Crystal record: KReCl5F (I4mm)

KReCl5F was derived from NaReF6 (Fm-3m; itself a constructed crystal) by replacing Na by K, then replacing 83.3% of the F by Cl in an ordered pattern.

How was it computed?
We optimised the atoms and lattice with plane-wave r2SCAN in VASP, keeping the symmetry. For comparison we relaxed it with PBEsol (GPAW).

Computing times, on virtual CPUs of a shared Intel Xeon server
Method | k-points | One run
r2SCAN (VASP) | 7×7×7 | not given
r2SCAN (GPAW) | 7×7×7 | 43 min on 8 CPUs
PBEsol (GPAW) | 7×7×7 | 4.4 min on 8 CPUs
One run is the wall time to compute the 8-atom cell from scratch, at fixed geometry with those k-points, plus any analysis of its bands, orbitals and charges, which differs between methods.

An atom moved by 1.5 Å as the cell relaxed, so its bonds may not be those that it was built with. The cell's proportions changed by 27% as it relaxed. A machine-learned potential finds that this structure, once disturbed, distorts and gains at least 25 meV per atom. r2SCAN tends to overstate a metal's moments. r2SCAN often misses the gap of magnetic compounds like this one. The density of states is a broadened average over interpolated bands, and can be 20% or more from the value at the Fermi level itself. Bulk KReCl5F was computed with parallel spins. At its relaxed geometry under PBEsol, one antiparallel start ends about 25 meV per magnetic atom higher, and no other order was tried.

Where are the atoms?
data_KReCl5F
_symmetry_space_group_name_H-M 'I4mm'
_symmetry_Int_Tables_number 107
_cell_length_a 7.094
_cell_length_b 7.094
_cell_length_c 11.852
_cell_angle_alpha 90
_cell_angle_beta 90
_cell_angle_gamma 90
loop_
_atom_site_label
_atom_site_fract_x
_atom_site_fract_y
_atom_site_fract_z
Cl1 0.2309 0.2309 0.4749
F1 0 0 0.323
Cl2 0 0 0.6775
K1 0 0 0.1127
Re1 0 0 0.4871

What does the calculation predict?
Property | r2SCAN | PBEsol
Formation energy (eV/atom) | −1.337 | −1.209
Spin moment per atom (μB) | 0.25 | 0.25
Volume per atom (Å³) | 37.27 | 35.98
Density of states within 0.4 eV of E_F (states/eV per atom) | 0.48 | 0.50

It has no band gap in r2SCAN, and the states at the Fermi level are mainly Re d and Cl p. The machine-learned potential SevenNet-0 has no result, as it relaxes the crystal to another structure.